Relaxed structures: Im-3m Fe(110) on P21/c LaTaO4(100)

8 cells of Fe(110) on 1 of LaTaO4(100), with [001] along [010]; the film is strained by −2.6% and −3.4% in the plane and +3.3% along its normal. The learned potential PET-MAD placed the film on the substrate, for up to three pairs of terminations. DFT then relaxed up to 6 Å on each side of the interface, with the rest of the substrate held and the rest of the film rigid, and the same atoms of each slab alone.

The interface (Fe48La12O48Ta12), relaxed in r2SCAN+rVV10:
120
Lattice="5.5612 0 0 0 7.7989 0 0 0 46.08" pbc="T T F"
O 0.044 1.826 6.754
O 2.738 5.723 6.754
O 2.841 1.549 7.07
O 5.502 5.449 7.07
La 4.105 3.585 7.366
La 4.237 7.484 7.374
Ta 1.314 1.712 8.181
Ta 1.468 5.61 8.182
O 1.811 3.674 8.275
O 0.972 7.573 8.272
O 5.115 2.254 9.203
O 3.227 6.155 9.204
O 2.341 1.475 9.914
O 0.441 5.376 9.915
O 4.637 0.027 10.804
Ta 4.073 1.917 10.823
O 3.706 3.927 10.806
Ta 4.27 5.817 10.824
La 1.271 0.104 12.133
O 5.506 2.197 12.084
La 1.509 4.004 12.133
O 2.836 6.096 12.084
O 2.873 1.884 12.426
O 5.469 5.783 12.426
O 0.092 0.253 14.177
O 2.689 4.153 14.177
La 4.052 2.033 14.47
O 0.056 3.839 14.519
La 4.29 5.932 14.47
O 2.725 7.739 14.519
Ta 1.301 0.177 15.782
O 1.86 2.111 15.787
Ta 1.479 4.077 15.782
O 0.921 6.011 15.787
O 5.09 0.714 16.631
O 3.252 4.613 16.631
O 0.471 3.814 17.438
O 2.31 7.713 17.438
Ta 4.082 0.451 18.288
O 3.702 2.416 18.282
Ta 4.26 4.35 18.288
O 4.64 6.316 18.282
O 5.506 0.688 19.551
La 1.509 2.494 19.599
O 2.836 4.587 19.551
La 1.271 6.394 19.599
O 2.873 0.375 19.892
O 5.469 4.274 19.892
O 2.689 2.643 21.643
O 0.092 6.543 21.643
La 4.052 0.524 21.936
La 4.29 4.423 21.936
O 0.056 2.33 21.985
O 2.725 6.23 21.985
Ta 1.495 2.556 23.249
Ta 1.286 6.456 23.249
O 1.786 0.589 23.286
O 0.994 4.488 23.286
O 3.022 2.836 24.393
O 5.32 6.735 24.393
O 0.297 2.384 24.849
O 2.484 6.284 24.849
O 3.881 0.607 25.828
O 4.461 4.506 25.828
La 1.467 0.59 25.987
La 1.314 4.489 25.987
Ta 4.231 2.563 26.224
Ta 4.112 6.462 26.223
O 2.441 2.661 26.92
O 0.34 6.561 26.919
O 5.539 1.716 27.501
O 2.803 5.617 27.5
Fe 2.781 3.013 28.827
Fe 0 6.912 28.827
Fe 5.537 3.113 28.91
Fe 2.805 7.013 28.911
Fe 4.177 1.086 28.952
Fe 4.165 4.986 28.951
Fe 1.385 1.106 29.053
Fe 1.396 5.005 29.053
Fe 2.794 1.085 31
Fe 5.552 1.093 31.017
Fe 1.395 3.049 30.979
Fe 4.161 3.045 30.978
Fe 2.79 4.993 31.016
Fe 5.549 4.984 31
Fe 1.386 6.948 30.979
Fe 4.182 6.945 30.978
Fe 0 3.036 33.048
Fe 2.783 3.037 33.05
Fe 2.781 6.936 33.048
Fe 5.56 6.937 33.05
Fe 1.395 1.091 33.051
Fe 4.168 1.088 33.054
Fe 1.387 4.99 33.05
Fe 4.175 4.988 33.053
Fe 0.001 1.086 35.107
Fe 2.781 1.086 35.107
Fe 1.391 3.036 35.107
Fe 4.171 3.036 35.107
Fe 0.001 4.985 35.107
Fe 2.781 4.985 35.107
Fe 1.391 6.935 35.107
Fe 4.171 6.935 35.107
Fe 1.391 1.086 37.193
Fe 4.171 1.086 37.193
Fe 0.001 3.036 37.193
Fe 2.781 3.036 37.193
Fe 1.391 4.985 37.193
Fe 4.171 4.985 37.193
Fe 0.001 6.935 37.193
Fe 2.781 6.935 37.193
Fe 0.001 1.086 39.279
Fe 2.781 1.086 39.279
Fe 1.391 3.036 39.279
Fe 4.171 3.036 39.279
Fe 0.001 4.985 39.279
Fe 2.781 4.985 39.279
Fe 1.391 6.935 39.279
Fe 4.171 6.935 39.279

The strained slab of Im-3m Fe(110) alone (Fe48), relaxed in r2SCAN+rVV10:
48
Lattice="5.5612 0 0 0 7.7989 0 0 0 24" pbc="T T F"
Fe 1.391 1.049 6.85
Fe 4.172 1.049 6.85
Fe 0.001 2.999 6.85
Fe 2.782 2.999 6.85
Fe 1.391 4.948 6.85
Fe 4.172 4.948 6.85
Fe 0.001 6.898 6.85
Fe 2.782 6.898 6.85
Fe 0.001 1.049 8.902
Fe 2.782 1.049 8.902
Fe 1.391 2.999 8.902
Fe 4.172 2.999 8.902
Fe 0.001 4.948 8.902
Fe 2.782 4.948 8.902
Fe 1.391 6.898 8.902
Fe 4.172 6.898 8.902
Fe 1.391 1.049 10.97
Fe 4.172 1.049 10.97
Fe 0.001 2.999 10.97
Fe 2.782 2.999 10.97
Fe 1.391 4.949 10.97
Fe 4.172 4.949 10.97
Fe 0.001 6.898 10.97
Fe 2.782 6.898 10.97
Fe 0.001 1.049 13.043
Fe 2.782 1.049 13.043
Fe 1.391 2.999 13.043
Fe 4.172 2.999 13.043
Fe 0.001 4.949 13.043
Fe 2.782 4.949 13.043
Fe 1.391 6.898 13.043
Fe 4.172 6.898 13.043
Fe 1.391 1.049 15.128
Fe 4.172 1.049 15.128
Fe 0.001 2.999 15.128
Fe 2.782 2.999 15.128
Fe 1.391 4.949 15.128
Fe 4.172 4.949 15.128
Fe 0.001 6.898 15.128
Fe 2.782 6.898 15.128
Fe 0.001 1.049 17.214
Fe 2.782 1.049 17.214
Fe 1.391 2.999 17.214
Fe 4.172 2.999 17.214
Fe 0.001 4.949 17.214
Fe 2.782 4.949 17.214
Fe 1.391 6.898 17.214
Fe 4.172 6.898 17.214
